Relaxed surfaces of CsSb3Si27 (Pmma)

Miller indices refer to the conventional cell with roughly a = 11.5 Å, b = 3.9 Å, c = 32.1 Å. A slab's termination, or an adsorbate's site, needn't be the most stable one. Unless it was free, the lattice is the bulk crystal's, which may come from another functional.

A (101) slab (4 Cs, 12 Sb and 108 Si atoms), relaxed in r2SCAN with the first 42 atoms held:
124
Lattice="7.7821 0 0 0 34.0511 0 0 0 27.2003" pbc="T T F"
Si 0 24.332 11.941
Si 3.891 24.332 11.941
Si 0 12.847 12.046
Si 3.891 12.847 12.046
Si 1.946 23.078 12.415
Si 5.837 23.078 12.415
Si 1.946 11.575 12.502
Si 5.837 11.575 12.502
Si 1.946 16.051 12.938
Si 5.837 16.051 12.938
Si 1.946 27.416 12.927
Si 5.837 27.416 12.927
Si 1.946 4.679 13.019
Si 5.837 4.679 13.019
Sb 0 30.785 13.292
Sb 3.891 30.785 13.292
Si 0 14.781 13.393
Si 3.891 14.781 13.393
Si 0 26.185 13.368
Si 3.891 26.185 13.368
Cs 1.946 0 13.6
Cs 5.837 0 13.6
Si 0 7.867 13.832
Si 3.891 7.867 13.832
Si 0 19.27 13.808
Si 3.891 19.27 13.808
Sb 0 3.266 13.908
Sb 3.891 3.266 13.908
Si 1.946 29.373 14.181
Si 5.837 29.373 14.181
Si 1.946 6.635 14.274
Si 5.837 6.635 14.274
Si 1.946 18 14.263
Si 5.837 18 14.263
Si 1.946 22.476 14.699
Si 5.837 22.476 14.699
Si 1.946 10.973 14.785
Si 5.837 10.973 14.785
Si 0 21.204 15.155
Si 3.891 21.204 15.155
Si 0 9.719 15.26
Si 3.891 9.719 15.26
Cs 5.837 32.666 8.411
Si 5.837 10.161 8.75
Si 1.946 21.819 8.772
Si 5.837 21.879 8.778
Si 1.946 26.653 8.929
Si 1.946 14.842 9.028
Si 5.837 14.888 9.017
Si 1.946 10.56 9.123
Si 4.019 11.566 9.13
Si 7.654 11.566 9.13
Si 0.014 23.088 9.097
Si 3.877 23.088 9.097
Si 0.143 25.308 9.682
Si 3.748 25.308 9.682
Si 5.837 26.315 9.669
Si 3.904 13.763 9.778
Si 7.769 13.763 9.778
Si 3.892 6.488 10.051
Si 7.781 6.488 10.051
Sb 3.892 1.514 10.244
Sb 7.781 1.514 10.244
Si 1.946 3.064 10.276
Si 5.837 3.067 10.319
Sb 0.053 29.91 10.525
Sb 3.838 29.91 10.525
Si 1.946 16.595 10.574
Si 5.837 16.604 10.592
Si 1.946 5.34 10.734
Si 5.837 5.336 10.728
Si 0.002 17.846 10.677
Si 3.889 17.846 10.677
Si 1.946 28.158 10.725
Si 5.837 28.326 10.759
Si 1.946 21.174 11.034
Si 5.837 21.177 11.023
Si 5.837 9.663 11.091
Si 1.946 9.57 11.2
Si 3.915 8.331 11.525
Si 7.758 8.331 11.525
Si 0 19.964 11.554
Si 3.891 19.964 11.554
Si 0 14.087 15.646
Si 3.891 14.087 15.646
Si 0.024 25.72 15.676
Si 3.867 25.72 15.676
Si 5.837 24.482 16
Si 1.946 24.388 16.109
Si 1.946 12.874 16.177
Si 5.837 12.877 16.167
Si 1.946 5.726 16.441
Si 5.837 5.893 16.475
Si 3.893 16.205 16.523
Si 7.78 16.205 16.523
Si 1.946 28.716 16.472
Si 5.837 28.711 16.466
Si 1.946 17.447 16.608
Si 5.837 17.456 16.626
Sb 3.944 4.141 16.676
Sb 7.729 4.141 16.676
Si 1.946 30.984 16.882
Si 5.837 30.987 16.924
Sb 0.001 32.537 16.956
Sb 3.89 32.537 16.956
Si 0.001 27.563 17.149
Si 3.89 27.563 17.149
Si 0.013 20.288 17.422
Si 3.878 20.288 17.422
Si 1.946 7.737 17.531
Si 4.034 8.743 17.518
Si 7.639 8.743 17.518
Si 3.905 10.963 18.103
Si 7.768 10.963 18.103
Si 0.128 22.486 18.07
Si 3.763 22.486 18.07
Si 5.837 23.492 18.077
Si 1.946 19.163 18.184
Si 5.837 19.209 18.173
Si 5.837 7.398 18.271
Si 1.946 12.172 18.422
Si 5.837 12.232 18.428
Si 1.946 23.89 18.451
Cs 1.946 1.385 18.789

A (101) slab (4 Cs, 12 Sb and 108 Si atoms), relaxed in r2SCAN with the first 42 atoms held:
124
Lattice="7.7821 0 0 0 34.0511 0 0 0 27.2003" pbc="T T F"
Si 0 24.332 11.941
Si 3.891 24.332 11.941
Si 0 12.847 12.046
Si 3.891 12.847 12.046
Si 1.946 23.078 12.415
Si 5.837 23.078 12.415
Si 1.946 11.575 12.502
Si 5.837 11.575 12.502
Si 1.946 16.051 12.938
Si 5.837 16.051 12.938
Si 1.946 27.416 12.927
Si 5.837 27.416 12.927
Si 1.946 4.679 13.019
Si 5.837 4.679 13.019
Sb 0 30.785 13.292
Sb 3.891 30.785 13.292
Si 0 14.781 13.393
Si 3.891 14.781 13.393
Si 0 26.185 13.368
Si 3.891 26.185 13.368
Cs 1.946 0 13.6
Cs 5.837 0 13.6
Si 0 7.867 13.832
Si 3.891 7.867 13.832
Si 0 19.27 13.808
Si 3.891 19.27 13.808
Sb 0 3.266 13.908
Sb 3.891 3.266 13.908
Si 1.946 29.373 14.181
Si 5.837 29.373 14.181
Si 1.946 6.635 14.274
Si 5.837 6.635 14.274
Si 1.946 18 14.263
Si 5.837 18 14.263
Si 1.946 22.476 14.699
Si 5.837 22.476 14.699
Si 1.946 10.973 14.785
Si 5.837 10.973 14.785
Si 0 21.204 15.155
Si 3.891 21.204 15.155
Si 0 9.719 15.26
Si 3.891 9.719 15.26
Cs 5.837 32.646 8.407
Si 5.837 10.148 8.746
Si 1.946 21.836 8.79
Si 5.837 21.889 8.792
Si 1.946 26.649 8.94
Si 1.946 10.493 9.048
Si 1.946 14.818 9.048
Si 5.837 14.866 9.024
Si 4.005 11.535 9.115
Si 7.668 11.535 9.115
Si 0.014 23.105 9.101
Si 3.877 23.105 9.101
Si 5.837 26.358 9.565
Si 0.129 25.324 9.684
Si 3.762 25.324 9.684
Si 3.906 13.736 9.78
Si 7.767 13.736 9.78
Si 0.001 6.492 10.061
Si 3.89 6.492 10.061
Sb 3.892 1.515 10.233
Sb 7.781 1.515 10.233
Si 1.946 3.063 10.262
Si 5.837 3.069 10.312
Sb 0.048 29.91 10.529
Sb 3.843 29.91 10.529
Si 1.946 16.59 10.573
Si 5.837 16.596 10.59
Si 1.946 5.337 10.733
Si 5.837 5.337 10.727
Si 0.001 17.842 10.654
Si 3.89 17.842 10.654
Si 1.946 28.163 10.726
Si 5.837 28.313 10.761
Si 1.946 21.167 11.039
Si 5.837 21.171 11.029
Si 5.837 9.663 11.089
Si 1.946 9.59 11.178
Si 3.909 8.341 11.526
Si 7.764 8.341 11.526
Si 0 19.953 11.555
Si 3.891 19.953 11.555
Si 0 14.098 15.646
Si 3.891 14.098 15.646
Si 0.018 25.71 15.674
Si 3.873 25.71 15.674
Si 5.837 24.461 16.023
Si 1.946 24.388 16.111
Si 1.946 12.88 16.171
Si 5.837 12.884 16.161
Si 1.946 5.738 16.439
Si 5.837 5.888 16.474
Si 3.892 16.209 16.546
Si 7.781 16.209 16.546
Si 1.946 28.714 16.473
Si 5.837 28.714 16.467
Si 1.946 17.455 16.61
Si 5.837 17.461 16.628
Sb 3.939 4.141 16.672
Sb 7.734 4.141 16.672
Si 1.946 30.982 16.888
Si 5.837 30.988 16.938
Sb 0.001 32.536 16.967
Sb 3.89 32.536 16.967
Si -0.001 27.559 17.139
Si 3.892 27.559 17.139
Si 0.015 20.315 17.421
Si 3.876 20.315 17.421
Si 4.02 8.727 17.517
Si 7.653 8.727 17.517
Si 1.946 7.694 17.635
Si 3.905 10.946 18.099
Si 7.768 10.946 18.099
Si 0.114 22.516 18.085
Si 3.777 22.516 18.085
Si 1.946 19.185 18.176
Si 5.837 19.233 18.152
Si 5.837 23.558 18.153
Si 5.837 7.402 18.26
Si 1.946 12.162 18.408
Si 5.837 12.215 18.41
Si 1.946 23.903 18.454
Cs 1.946 1.405 18.793

A (210) slab (8 Cs, 24 Sb and 216 Si atoms), relaxed in r2SCAN with the first 94 atoms held:
248
Lattice="13.8816 0 0 0 32.0522 0 0 0 29.2811" pbc="T T F"
Si 12.498 7.133 12.499
Si 5.509 8.588 12.466
Si 12.508 12.631 12.506
Si 5.549 13.984 12.493
Si 12.489 18.068 12.493
Si 5.567 19.421 12.506
Si 12.449 23.464 12.466
Si 5.557 24.919 12.499
Sb 5.913 2.97 12.74
Sb 12.853 29.082 12.74
Si 9.755 4.6 12.991
Si 2.829 5.759 13.002
Si 9.841 9.929 13.05
Si 2.854 11.286 13.018
Si 9.821 15.332 13.036
Si 2.88 16.72 13.036
Si 9.795 20.766 13.018
Si 2.901 22.123 13.05
Si 9.77 26.293 13.002
Si 2.814 27.452 12.991
Cs 3.669 0 13.57
Cs 10.61 0 13.57
Sb 0.198 2.634 13.57
Si 7.139 7.326 13.57
Si 0.198 8.519 13.57
Si 7.139 12.617 13.57
Si 0.198 14.017 13.57
Si 7.139 18.035 13.57
Si 0.198 19.435 13.57
Si 7.139 23.534 13.57
Si 0.198 24.726 13.57
Sb 7.139 29.418 13.57
Si 4.524 4.6 14.149
Si 11.449 5.759 14.138
Si 4.437 9.929 14.09
Si 11.424 11.286 14.122
Si 4.458 15.332 14.104
Si 11.399 16.72 14.104
Si 4.484 20.766 14.122
Si 11.378 22.123 14.09
Si 4.508 26.293 14.138
Si 11.464 27.452 14.149
Sb 8.366 2.97 14.4
Sb 1.425 29.082 14.4
Si 1.781 7.133 14.641
Si 1.77 12.631 14.634
Si 8.73 13.984 14.647
Si 1.789 18.068 14.647
Si 8.711 19.421 14.634
Si 8.722 24.919 14.641
Si 8.77 8.588 14.674
Si 1.829 23.464 14.674
Si 12.989 4.283 15.181
Si 6.049 6.018 15.181
Si 12.989 9.877 15.181
Si 6.049 11.267 15.181
Si 12.989 15.361 15.181
Si 6.049 16.691 15.181
Si 12.989 20.786 15.181
Si 6.049 22.175 15.181
Si 12.989 26.034 15.181
Si 6.049 27.769 15.181
Si 10.316 7.133 15.721
Si 3.327 8.588 15.688
Si 10.327 12.631 15.728
Si 3.367 13.984 15.715
Si 10.308 18.068 15.715
Si 3.386 19.421 15.728
Si 10.268 23.464 15.688
Si 3.376 24.919 15.721
Sb 3.731 2.97 15.962
Sb 10.672 29.082 15.962
Si 7.574 4.6 16.213
Si 0.648 5.759 16.224
Si 0.673 11.286 16.241
Si 7.614 20.766 16.241
Si 7.589 26.293 16.224
Si 0.633 27.452 16.213
Si 7.66 9.929 16.272
Si 7.639 15.332 16.258
Si 0.699 16.72 16.258
Si 0.719 22.123 16.272
Cs 1.488 0 16.792
Cs 8.428 0 16.792
Sb 11.899 2.634 16.792
Si 4.958 7.326 16.792
Si 11.899 8.519 16.792
Si 4.958 12.617 16.792
Si 11.899 14.017 16.792
Si 4.958 18.035 16.792
Si 11.899 19.435 16.792
Si 4.958 23.534 16.792
Si 11.899 24.726 16.792
Sb 4.958 29.418 16.792
Si 10.875 6.494 8.459
Si 3.921 25.525 8.501
Si 9.898 21.46 8.584
Si 4.187 9.803 8.72
Si 9.88 10.712 8.7
Si 2.891 15.966 8.651
Si 4.076 20.408 8.661
Si 12.744 7.872 8.924
Si 12.999 18.553 8.947
Si 5.862 24.239 8.927
Si 5.978 8.294 8.982
Si 5.864 18.918 9.003
Si 2.969 5.515 9.102
Sb 8.241 3.23 9.224
Si 0.219 13.19 9.245
Si 11.4 16.863 9.245
Sb 1.332 28.774 9.22
Si 8.163 9.038 9.307
Si 1.289 17.725 9.328
Si 8.14 19.675 9.309
Si 0.222 23.962 9.316
Si 10.215 26.387 9.297
Si 1.141 7.187 9.389
Si 8.125 24.904 9.401
Si 7.045 13.274 9.74
Si 5.181 6.141 9.757
Si 11.926 9.913 9.826
Si 4.899 16.823 9.761
Si 11.901 20.592 9.758
Si 5.27 11.63 9.915
Si 12.383 14.833 9.87
Si 5.191 22.134 9.867
Si 12.445 25.718 9.859
Cs 6.83 31.351 9.924
Cs 13.64 0.407 10.01
Si 11.815 5.132 9.982
Si 4.898 26.931 9.951
Sb 2.758 3.262 10.136
Sb 9.822 28.737 10.142
Si 9.199 12.425 10.247
Si 2.177 14.225 10.181
Si 2.35 24.734 10.217
Si 9.442 7.289 10.279
Si 2.584 8.815 10.323
Si 9.456 17.923 10.345
Si 2.537 19.516 10.3
Si 9.389 23.148 10.303
Si 6.745 4.589 10.801
Si 13.534 11.415 10.782
Si 6.501 15.337 10.787
Si 13.463 22.16 10.755
Sb 10.492 3.115 10.946
Si 6.602 9.98 10.946
Si 13.522 16.769 10.876
Si 13.737 27.478 10.853
Si 13.784 5.872 10.951
Si 6.748 20.767 10.971
Si 6.857 26.203 10.953
Sb 3.574 28.919 10.951
Si 3.809 12.785 11.373
Si 10.815 13.879 11.39
Si 3.961 23.453 11.427
Si 10.785 24.788 11.417
Si 3.892 7.204 11.471
Si 10.95 8.569 11.498
Si 3.962 18.099 11.498
Si 10.888 19.386 11.49
Si 8.236 6.024 11.896
Si 1.243 9.987 11.897
Si 8.205 16.63 11.892
Si 1.27 20.827 11.864
Si 1.331 26.026 11.924
Si 1.298 4.301 11.994
Si 1.269 15.39 12.003
Si 8.29 27.774 11.976
Si 8.23 11.237 12.054
Si 8.242 22.155 12.054
Si 9.258 5.781 17.278
Si 2.227 9.905 17.259
Si 9.242 16.682 17.255
Si 2.318 20.764 17.251
Si 2.366 26.276 17.293
Si 2.307 4.561 17.398
Si 9.286 11.228 17.438
Si 2.337 15.434 17.398
Si 9.234 22.058 17.389
Si 9.284 27.453 17.417
Sb 6.113 3.03 17.702
Sb 13.05 28.984 17.731
Si 13.487 12.673 17.793
Si 6.556 13.955 17.807
Si 6.561 24.865 17.793
Si 13.585 7.258 17.875
Si 6.65 8.563 17.929
Si 13.622 18.197 17.894
Si 6.623 19.319 17.899
Si 13.512 23.466 17.881
Si 3.739 11.294 18.325
Si 3.865 22.148 18.317
Si 10.804 4.427 18.405
Si 3.758 6.073 18.443
Si 10.849 15.348 18.368
Si 10.917 9.811 18.535
Si 3.97 16.809 18.529
Si 10.966 20.758 18.503
Si 10.662 25.887 18.505
Si 3.911 27.59 18.49
Si 1.212 24.922 18.831
Si 8.339 7.164 18.946
Si 1.065 14.135 18.927
Si 7.954 23.348 18.928
Si 1.067 8.922 19.02
Si 8.076 12.614 18.97
Si 8.241 17.841 19.059
Si 1.513 19.454 19.052
Si 5.652 10.297 19.187
Sb 1.284 3.228 19.393
Si 11.941 6.302 19.417
Si 12.115 17.124 19.366
Si 5.087 20.32 19.427
Sb 8.309 28.836 19.404
Si 12.479 11.427 19.51
Si 5.563 15.276 19.491
Si 5.135 4.565 19.592
Si 10.347 18.767 19.634
Si 12.497 22.276 19.643
Si 5.278 25.87 19.586
Si 12.033 27.447 19.616
Si 7.4 5.199 19.864
Si 0.276 5.638 19.908
Si 2.13 7.04 19.889
Si 0.775 21.52 19.889
Si 2.506 23.248 19.897
Si 0.415 26.877 19.897
Sb 9.042 3.323 20.014
Si 2.386 12.417 19.992
Si 9.319 14.378 19.965
Si 5.971 22.4 19.995
Si 7.534 26.396 19.957
Si 10.307 8.048 20.114
Si 3.442 18.551 20.144
Sb 2.113 28.693 20.086
Si 13.116 15.138 20.206
Si 9.276 24.856 20.226
Si 4.634 13.23 20.299
Si 11.474 13.501 20.306
Cs 12.082 0.747 20.398
Cs 5.132 31.27 20.378
Si 6.505 11.807 20.621
Si 7.606 16.084 20.609
Si 0.611 10.638 20.686
Sb 3.621 3.102 21.039
Si 4.551 24.02 21.009
Sb 10.648 29.045 21.025

A (210) slab (8 Cs, 24 Sb and 216 Si atoms), relaxed in r2SCAN with the first 94 atoms held:
248
Lattice="13.8816 0 0 0 32.0522 0 0 0 29.2811" pbc="T T F"
Si 12.498 7.133 12.499
Si 5.509 8.588 12.466
Si 12.508 12.631 12.506
Si 5.549 13.984 12.493
Si 12.489 18.068 12.493
Si 5.567 19.421 12.506
Si 12.449 23.464 12.466
Si 5.557 24.919 12.499
Sb 5.913 2.97 12.74
Sb 12.853 29.082 12.74
Si 9.755 4.6 12.991
Si 2.829 5.759 13.002
Si 9.841 9.929 13.05
Si 2.854 11.286 13.018
Si 9.821 15.332 13.036
Si 2.88 16.72 13.036
Si 9.795 20.766 13.018
Si 2.901 22.123 13.05
Si 9.77 26.293 13.002
Si 2.814 27.452 12.991
Cs 3.669 0 13.57
Cs 10.61 0 13.57
Sb 0.198 2.634 13.57
Si 7.139 7.326 13.57
Si 0.198 8.519 13.57
Si 7.139 12.617 13.57
Si 0.198 14.017 13.57
Si 7.139 18.035 13.57
Si 0.198 19.435 13.57
Si 7.139 23.534 13.57
Si 0.198 24.726 13.57
Sb 7.139 29.418 13.57
Si 4.524 4.6 14.149
Si 11.449 5.759 14.138
Si 4.437 9.929 14.09
Si 11.424 11.286 14.122
Si 4.458 15.332 14.104
Si 11.399 16.72 14.104
Si 4.484 20.766 14.122
Si 11.378 22.123 14.09
Si 4.508 26.293 14.138
Si 11.464 27.452 14.149
Sb 8.366 2.97 14.4
Sb 1.425 29.082 14.4
Si 1.781 7.133 14.641
Si 1.77 12.631 14.634
Si 8.73 13.984 14.647
Si 1.789 18.068 14.647
Si 8.711 19.421 14.634
Si 8.722 24.919 14.641
Si 8.77 8.588 14.674
Si 1.829 23.464 14.674
Si 12.989 4.283 15.181
Si 6.049 6.018 15.181
Si 12.989 9.877 15.181
Si 6.049 11.267 15.181
Si 12.989 15.361 15.181
Si 6.049 16.691 15.181
Si 12.989 20.786 15.181
Si 6.049 22.175 15.181
Si 12.989 26.034 15.181
Si 6.049 27.769 15.181
Si 10.316 7.133 15.721
Si 3.327 8.588 15.688
Si 10.327 12.631 15.728
Si 3.367 13.984 15.715
Si 10.308 18.068 15.715
Si 3.386 19.421 15.728
Si 10.268 23.464 15.688
Si 3.376 24.919 15.721
Sb 3.731 2.97 15.962
Sb 10.672 29.082 15.962
Si 7.574 4.6 16.213
Si 0.648 5.759 16.224
Si 0.673 11.286 16.241
Si 7.614 20.766 16.241
Si 7.589 26.293 16.224
Si 0.633 27.452 16.213
Si 7.66 9.929 16.272
Si 7.639 15.332 16.258
Si 0.699 16.72 16.258
Si 0.719 22.123 16.272
Cs 1.488 0 16.792
Cs 8.428 0 16.792
Sb 11.899 2.634 16.792
Si 4.958 7.326 16.792
Si 11.899 8.519 16.792
Si 4.958 12.617 16.792
Si 11.899 14.017 16.792
Si 4.958 18.035 16.792
Si 11.899 19.435 16.792
Si 4.958 23.534 16.792
Si 11.899 24.726 16.792
Sb 4.958 29.418 16.792
Si 10.93 6.507 8.457
Si 3.923 25.526 8.497
Si 9.892 21.454 8.59
Si 2.966 5.427 8.7
Si 9.908 10.737 8.722
Si 2.921 15.992 8.724
Si 4.08 20.403 8.661
Si 12.99 18.547 8.939
Si 5.861 24.236 8.926
Si 12.81 7.867 8.964
Si 6.12 8.174 8.972
Si 5.865 18.91 9.002
Sb 8.243 3.216 9.241
Si 4.463 9.815 9.208
Si 11.39 16.86 9.245
Sb 1.33 28.783 9.224
Si 1.191 7.114 9.334
Si 8.258 9.048 9.322
Si 0.216 13.201 9.284
Si 7.149 13.458 9.286
Si 1.285 17.734 9.335
Si 8.14 19.669 9.312
Si 10.207 26.389 9.29
Si 0.217 23.974 9.36
Si 8.125 24.902 9.399
Si 5.102 6.093 9.76
Si 11.938 9.908 9.821
Si 4.957 16.808 9.796
Si 11.897 20.584 9.758
Si 5.412 11.849 9.885
Si 12.363 14.832 9.891
Si 5.193 22.132 9.866
Si 12.437 25.73 9.863
Cs 6.821 31.398 9.907
Cs 13.712 0.524 9.961
Si 11.825 5.137 9.999
Si 4.898 26.928 9.953
Sb 2.779 3.306 10.104
Sb 9.82 28.737 10.143
Si 9.128 12.451 10.227
Si 2.188 14.227 10.191
Si 2.358 24.74 10.218
Si 9.488 7.265 10.284
Si 2.543 19.516 10.302
Si 9.389 23.148 10.305
Si 2.566 8.759 10.378
Si 9.447 17.914 10.355
Si 6.731 4.593 10.791
Si 13.533 11.405 10.79
Si 6.541 15.257 10.774
Si 13.458 22.147 10.76
Si 13.803 5.874 10.949
Si 6.544 9.919 10.876
Si 13.514 16.77 10.875
Si 13.738 27.482 10.855
Sb 10.503 3.113 10.954
Si 6.749 20.766 10.971
Si 6.857 26.2 10.952
Sb 3.576 28.917 10.952
Si 3.815 12.792 11.372
Si 10.79 13.853 11.39
Si 3.963 23.451 11.427
Si 10.785 24.788 11.418
Si 3.937 7.192 11.493
Si 10.964 8.576 11.504
Si 3.965 18.095 11.497
Si 10.884 19.382 11.491
Si 8.233 6.018 11.889
Si 1.241 9.987 11.91
Si 8.187 16.613 11.894
Si 1.273 20.823 11.866
Si 1.329 26.027 11.924
Si 1.317 4.296 11.979
Si 8.216 11.245 12.013
Si 1.263 15.397 12.003
Si 8.288 27.772 11.976
Si 8.241 22.154 12.056
Si 9.251 5.786 17.277
Si 2.228 9.91 17.259
Si 9.248 16.68 17.264
Si 2.319 20.767 17.254
Si 2.365 26.275 17.293
Si 2.299 4.551 17.391
Si 9.283 11.23 17.439
Si 2.337 15.435 17.393
Si 9.236 22.056 17.388
Si 9.284 27.453 17.417
Sb 6.107 3.042 17.711
Sb 13.049 28.985 17.731
Si 13.488 12.675 17.789
Si 6.551 13.957 17.808
Si 6.563 24.864 17.794
Si 13.601 7.24 17.896
Si 6.642 8.571 17.933
Si 13.622 18.202 17.894
Si 6.627 19.314 17.899
Si 13.51 23.467 17.88
Si 3.731 11.305 18.328
Si 3.873 22.151 18.323
Si 10.786 4.42 18.404
Si 3.761 6.059 18.428
Si 10.87 15.336 18.39
Si 10.915 9.813 18.536
Si 3.967 16.81 18.528
Si 10.957 20.746 18.502
Si 10.663 25.888 18.504
Si 3.908 27.593 18.489
Si 1.206 24.925 18.83
Si 8.329 7.168 18.945
Si 1.059 14.146 18.919
Si 7.955 23.343 18.926
Si 1.032 8.983 19.028
Si 8.064 12.611 18.974
Si 8.255 17.847 19.06
Si 1.514 19.455 19.053
Si 5.638 10.3 19.196
Sb 1.272 3.229 19.396
Si 11.902 6.311 19.402
Si 12.091 17.171 19.376
Si 5.087 20.308 19.428
Sb 8.308 28.837 19.405
Si 12.465 11.446 19.509
Si 5.561 15.282 19.492
Si 5.124 4.566 19.613
Si 12.489 22.269 19.631
Si 5.276 25.874 19.582
Si 12.033 27.447 19.616
Si 2.033 7.029 19.741
Si 10.33 18.802 19.719
Si 7.39 5.206 19.869
Si 0.215 5.613 19.927
Si 0.762 21.515 19.888
Si 2.49 23.244 19.893
Si 0.414 26.88 19.897
Sb 9.034 3.333 20.036
Si 2.381 12.438 19.999
Si 9.288 14.387 19.968
Si 5.977 22.385 19.992
Si 7.532 26.398 19.956
Si 10.292 8.053 20.112
Si 13.071 15.162 20.138
Si 3.439 18.548 20.144
Sb 2.115 28.694 20.091
Si 9.272 24.858 20.221
Si 4.635 13.239 20.305
Si 11.439 13.512 20.315
Cs 12.066 0.741 20.385
Cs 5.126 31.309 20.356
Si 6.499 11.806 20.633
Si 7.598 16.097 20.603
Si 0.594 10.678 20.71
Si 4.546 24.011 20.973
Sb 10.641 29.034 21.034
Sb 3.594 3.127 21.065
